Relaxed point defects in Hf6Zr8N19 (C2/m)

Each is one defect in a periodic cell, named by the atoms that it adds and removes. Nearby atoms may have rearranged, and its site needn't be the most stable one. Unless it was free, the lattice is the bulk crystal's, which may come from another functional.

One interstitial H atom (HHf12N38Zr16), relaxed in r2SCAN with the lattice free:
67
Lattice="-5.3384 1.6167 -0.0087 0.0001 6.4669 -0.0005 -0.4716 8.0857 -25.7786" pbc="T T T"
N -5.79 9.699 -25.773
Hf -1.879 9.649 -25.101
Hf -1.904 12.977 -25.124
N -3.219 11.315 -24.647
N -3.235 14.551 -24.643
N -1.667 9.696 -22.951
N -1.675 12.933 -22.949
Hf -2.995 8.081 -22.575
Hf -2.99 11.315 -22.604
N -4.413 9.696 -21.7
N -4.416 12.932 -21.706
Hf -0.503 9.699 -21.135
Hf -0.507 12.931 -21.134
N -1.955 8.081 -20.522
N -1.95 11.314 -20.515
Zr -3.36 9.7 -19.623
Zr -3.36 12.93 -19.621
N -4.732 8.08 -19.274
N -4.731 11.315 -19.275
N -3.247 6.464 -17.5
N -3.248 9.698 -17.5
Zr -4.604 8.081 -17.157
Zr -4.603 11.315 -17.156
N -0.662 8.081 -16.231
N -0.662 11.314 -16.232
Zr -2.111 6.465 -15.637
Zr -2.111 9.698 -15.637
N -3.558 8.081 -15.046
N -3.559 11.315 -15.047
Zr -4.959 6.465 -14.14
Zr -4.959 9.698 -14.14
N -0.973 6.465 -13.774
N -0.973 9.698 -13.774
N -4.815 6.465 -12.017
N -4.816 9.698 -12.018
Zr -0.829 6.465 -11.651
Zr -0.829 9.698 -11.651
N -2.23 4.847 -10.744
N -2.229 8.082 -10.745
Zr -3.677 6.465 -10.154
Zr -3.677 9.698 -10.155
N -5.126 4.848 -9.56
N -5.126 8.081 -9.56
Zr -1.185 4.848 -8.635
Zr -1.184 8.081 -8.634
N -2.539 6.465 -8.292
N -2.542 9.698 -8.291
N -1.057 4.846 -6.517
N -1.056 8.084 -6.517
Zr -2.428 3.232 -6.171
Zr -2.428 6.464 -6.168
N -3.837 4.849 -5.278
N -3.834 8.082 -5.276
Hf -5.28 3.231 -4.656
Hf -5.285 6.465 -4.657
N -1.368 3.231 -4.077
N -1.375 6.466 -4.096
Hf -2.801 4.849 -3.19
Hf -2.799 8.08 -3.214
N -4.113 3.231 -2.846
N -4.121 6.466 -2.845
N -2.542 1.612 -1.156
H -0.519 3.219 -1.117
N -2.557 4.848 -1.145
Hf -3.866 3.189 -0.656
Hf -3.886 6.509 -0.678
N -0.055 3.228 -0.191
